Relaxed structures: Fm-3m RbI(110) on Pnma BaI2(101)

2 cells of RbI(110) on 1 of BaI2(101), with [1-10] along [010]; the film is strained by +2.2% and −4.9% in the plane and −1.0% along its normal. The learned potential PET-MAD placed the film on the substrate, for up to three pairs of terminations. DFT then relaxed up to 6 Å on each side of the interface, with the rest of the substrate held and the rest of the film rigid, and the same atoms of each slab alone.

The interface (12 Ba, 38 I and 14 Rb atoms), relaxed in r2SCAN+rVV10:
64
Lattice="5.2851 0 0 0 13.9117 0 0 0 51.84" pbc="T T F"
I 4.001 1.559 6.775
I 1.32 6.856 8.164
Ba 3.965 4.605 8.336
I 3.961 10.314 9.272
I 1.329 2.726 9.744
Ba 3.949 13.816 9.735
Ba 1.319 8.965 11.231
I 3.965 5.992 11.512
I 1.314 12.635 11.775
I 3.966 1.822 12.577
Ba 1.321 3.993 13.071
I 3.964 9.922 13.472
I 1.321 7.142 14.477
Ba 3.964 13.071 14.878
I 1.321 1.336 15.433
I 3.964 4.459 16.062
I 1.321 11.11 16.428
Ba 3.964 8.084 16.515
Ba 1.321 3.292 18.273
I 3.964 0.266 18.36
I 1.321 6.917 18.726
I 3.964 10.04 19.355
Ba 1.321 12.217 19.91
I 3.964 4.234 20.312
I 1.321 1.454 21.316
Ba 3.964 7.383 21.717
I 1.319 9.564 22.225
I 3.968 12.661 22.927
I 1.319 5.457 23.313
Ba 3.964 2.387 23.465
Ba 1.328 11.582 24.983
I 3.951 8.621 25.116
I 1.323 1.088 25.506
I 3.962 4.399 26.308
Ba 1.313 6.75 26.716
I 1.286 10.003 27.925
I 3.904 6.703 29.496
Rb 3.919 3.059 29.64
I 3.927 13.561 29.559
Rb 3.925 10.194 30.181
Rb 1.283 13.598 32.084
I 1.277 3.195 32.171
Rb 1.264 6.652 32.229
I 1.278 10.104 32.521
Rb 3.917 3.166 34.844
I 3.917 6.644 34.844
Rb 3.917 10.122 34.844
I 3.917 13.6 34.844
I 1.275 3.166 37.405
Rb 1.275 6.644 37.405
I 1.275 10.122 37.405
Rb 1.275 13.6 37.405
Rb 3.917 3.166 39.966
I 3.917 6.644 39.966
Rb 3.917 10.122 39.966
I 3.917 13.6 39.966
I 1.273 3.171 42.569
Rb 1.279 6.647 42.559
I 1.273 10.127 42.569
Rb 1.279 13.603 42.559
Rb 3.918 3.167 45.006
Rb 3.918 10.123 45.006
I 3.919 6.647 45.067
I 3.919 13.603 45.067

The strained slab of Fm-3m RbI(110) alone (14 I and 14 Rb atoms), relaxed in r2SCAN+rVV10:
28
Lattice="5.2851 0 0 0 13.9117 0 0 0 28.8" pbc="T T F"
I 1.323 6.941 6.731
I 1.329 13.893 6.734
Rb 1.335 3.464 6.812
Rb 1.341 10.418 6.816
Rb 3.969 6.945 9.236
Rb 3.973 13.9 9.233
I 3.974 3.466 9.255
I 3.974 10.421 9.259
Rb 1.328 3.464 11.845
I 1.328 6.942 11.845
Rb 1.328 10.42 11.845
I 1.328 13.898 11.845
I 3.97 3.464 14.406
Rb 3.97 6.942 14.406
I 3.97 10.42 14.406
Rb 3.97 13.898 14.406
Rb 1.328 3.464 16.967
I 1.328 6.942 16.967
Rb 1.328 10.42 16.967
I 1.328 13.898 16.967
I 3.968 3.47 19.57
Rb 3.975 6.945 19.56
I 3.968 10.426 19.57
Rb 3.975 13.901 19.56
Rb 1.329 3.465 22.008
Rb 1.329 10.421 22.008
I 1.329 6.946 22.069
I 1.329 13.902 22.069

The interface (12 Ba, 38 I and 14 Rb atoms), relaxed in r2SCAN+rVV10:
64
Lattice="5.2851 0 0 0 13.9117 0 0 0 51.2" pbc="T T F"
I 1.317 13.373 6.851
I 1.323 7.222 7.211
Ba 3.966 5.213 7.827
I 3.962 10.055 8.645
I 1.325 3.167 8.742
Ba 3.956 13.473 8.942
Ba 1.32 9.068 10.636
I 3.964 6.173 10.971
I 1.32 12.618 11.316
I 3.966 1.878 11.679
Ba 1.321 3.993 12.379
I 3.964 9.922 12.78
I 1.321 7.142 13.784
Ba 3.964 13.071 14.185
I 1.321 1.336 14.741
I 3.964 4.459 15.37
I 1.321 11.11 15.736
Ba 3.964 8.084 15.823
Ba 1.321 3.292 17.581
I 3.964 0.266 17.668
I 1.321 6.917 18.034
I 3.964 10.04 18.663
Ba 1.321 12.217 19.218
I 3.964 4.234 19.619
I 1.321 1.454 20.624
Ba 3.964 7.383 21.025
I 1.322 9.546 21.667
I 3.963 12.694 22.142
I 1.322 5.231 22.483
Ba 3.964 2.395 22.788
Ba 1.32 11.808 24.395
I 3.965 8.297 24.493
I 1.322 1.28 24.786
Ba 1.323 6.409 25.679
I 3.965 4.215 26.097
I 3.964 11.715 26.59
Rb 1.314 3.346 28.877
I 1.323 6.984 28.969
Rb 1.323 10.551 29.072
I 1.329 0.016 29.241
I 3.962 3.5 31.449
Rb 3.965 6.935 31.587
I 3.966 10.386 31.558
Rb 3.971 13.906 31.592
Rb 1.325 3.465 34.115
I 1.325 6.942 34.115
Rb 1.325 10.42 34.115
I 1.325 13.898 34.115
I 3.967 3.465 36.676
Rb 3.967 6.942 36.676
I 3.967 10.42 36.676
Rb 3.967 13.898 36.676
Rb 1.325 3.465 39.237
I 1.325 6.942 39.237
Rb 1.325 10.42 39.237
I 1.325 13.898 39.237
I 3.965 3.47 41.84
Rb 3.972 6.946 41.83
I 3.965 10.426 41.84
Rb 3.972 13.902 41.83
Rb 1.326 3.466 44.277
I 1.326 6.946 44.338
Rb 1.326 10.421 44.277
I 1.326 13.902 44.338

The interface (12 Ba, 38 I and 14 Rb atoms), relaxed in r2SCAN+rVV10:
64
Lattice="5.2851 0 0 0 13.9117 0 0 0 53.76" pbc="T T F"
I 3.968 1.032 7.101
Ba 1.323 0.288 9.112
I 3.955 11.387 9.448
I 3.954 7.244 10.242
Ba 1.308 9.549 11.022
I 3.964 1.849 11.187
I 1.321 12.805 12.368
Ba 3.96 4.832 12.865
I 1.317 6.976 13.332
I 3.964 10.147 13.931
I 1.321 2.886 14.297
Ba 3.964 13.772 14.384
Ba 1.321 8.98 16.142
I 3.964 5.954 16.229
I 1.321 12.605 16.595
I 3.964 1.816 17.224
Ba 1.321 3.993 17.779
I 3.964 9.922 18.181
I 1.321 7.142 19.185
Ba 3.964 13.071 19.586
I 1.321 1.336 20.141
I 3.964 4.459 20.771
I 1.321 11.11 21.137
Ba 3.964 8.084 21.224
Ba 1.321 3.292 22.981
I 3.964 0.266 23.068
I 1.323 6.937 23.39
I 3.964 10 24.144
Ba 1.321 12.136 24.526
I 3.968 4.355 25.156
I 1.32 1.403 25.852
Ba 3.963 7.547 26.708
I 1.321 9.741 27.233
Ba 3.961 2.286 28.117
I 1.351 5.36 28.394
I 1.33 0.151 29.322
I 3.977 9.38 30.906
Rb 4.002 6.014 31.358
Rb 3.975 12.841 31.439
I 3.979 2.59 31.483
Rb 1.339 9.414 33.6
I 1.352 5.941 33.846
Rb 1.34 2.451 33.903
I 1.337 12.88 33.929
I 3.984 2.454 36.393
Rb 3.984 5.932 36.393
I 3.984 9.41 36.393
Rb 3.984 12.888 36.393
Rb 1.342 2.454 38.954
I 1.342 5.932 38.954
Rb 1.342 9.41 38.954
I 1.342 12.888 38.954
I 3.984 2.454 41.515
Rb 3.984 5.932 41.515
I 3.984 9.41 41.515
Rb 3.984 12.888 41.515
Rb 1.346 2.457 44.108
I 1.34 5.938 44.118
Rb 1.346 9.413 44.108
I 1.34 12.893 44.118
I 3.986 2.458 46.616
Rb 3.986 5.933 46.555
I 3.986 9.413 46.616
Rb 3.986 12.889 46.555
